Relaxed surfaces of ZrGaCo2Al4 (I4/mmm)

Miller indices refer to the conventional cell with roughly a = 3.9 Å, c = 14.7 Å. A slab's termination, or an adsorbate's site, needn't be the most stable one. Unless it was free, the lattice is the bulk crystal's, which may come from another functional.

A (001) slab (8 Al, 4 Co, 2 Ga and 2 Zr atoms), relaxed in RPBE with the first 8 atoms held:
16
Lattice="3.9989 0 0 0 3.9989 0 0 0 27.6912" pbc="T T F"
Ga 0 0 6.227
Zr 1.999 1.999 6.358
Al 1.999 0 8.505
Al 0 1.999 8.505
Co 1.999 1.999 9.842
Co 0 0 10.131
Al 1.999 0 11.468
Al 0 1.999 11.468
Zr 0 0 13.741
Ga 1.999 1.999 13.683
Al 1.999 0 15.945
Al 0 1.999 15.945
Co 0 0 17.355
Co 1.999 1.999 17.598
Al 1.999 0 18.843
Al 0 1.999 18.843

A (001) slab with N added as an adsorbate (32 Al, 16 Co, 8 Ga, 1 N and 8 Zr atoms), relaxed in RPBE with the first 32 atoms held:
65
Lattice="7.9979 0 0 0 7.9979 0 0 0 27.6912" pbc="T T F"
Ga 0 0 6.227
Ga 3.999 0 6.227
Ga 0 3.999 6.227
Ga 3.999 3.999 6.227
Zr 1.999 1.999 6.358
Zr 5.998 1.999 6.358
Zr 1.999 5.998 6.358
Zr 5.998 5.998 6.358
Al 1.999 0 8.505
Al 5.998 0 8.505
Al 0 1.999 8.505
Al 3.999 1.999 8.505
Al 1.999 3.999 8.505
Al 5.998 3.999 8.505
Al 0 5.998 8.505
Al 3.999 5.998 8.505
Co 1.999 1.999 9.842
Co 5.998 1.999 9.842
Co 1.999 5.998 9.842
Co 5.998 5.998 9.842
Co 0 0 10.131
Co 3.999 0 10.131
Co 0 3.999 10.131
Co 3.999 3.999 10.131
Al 1.999 0 11.468
Al 5.998 0 11.468
Al 0 1.999 11.468
Al 3.999 1.999 11.468
Al 1.999 3.999 11.468
Al 5.998 3.999 11.468
Al 0 5.998 11.468
Al 3.999 5.998 11.468
Zr 3.999 0 13.722
Ga 1.998 1.998 13.717
Ga 6 1.998 13.717
Zr 0 3.999 13.722
Zr 3.999 3.999 13.736
Ga 1.998 6 13.717
Ga 6 6 13.717
Zr 0 0 13.766
Al 2.051 0 15.965
Al 5.946 0 15.965
Al 3.999 1.978 15.963
Al 0 2.051 15.965
Al 1.978 3.999 15.963
Al 6.02 3.999 15.963
Al 0 5.946 15.965
Al 3.999 6.02 15.963
Co 0 0 17.188
Co 3.999 3.999 17.234
Co 3.999 0 17.528
Co 0 3.999 17.528
Co 2.012 2.012 17.587
Co 5.986 2.012 17.587
Co 2.012 5.986 17.587
Co 5.986 5.986 17.587
Al 1.897 0 18.867
Al 6.101 0 18.867
Al 0 1.897 18.867
Al 3.999 2.07 18.879
Al 2.07 3.999 18.879
Al 5.928 3.999 18.879
Al 3.999 5.928 18.879
Al 0 6.101 18.867
N 0 0 19.51
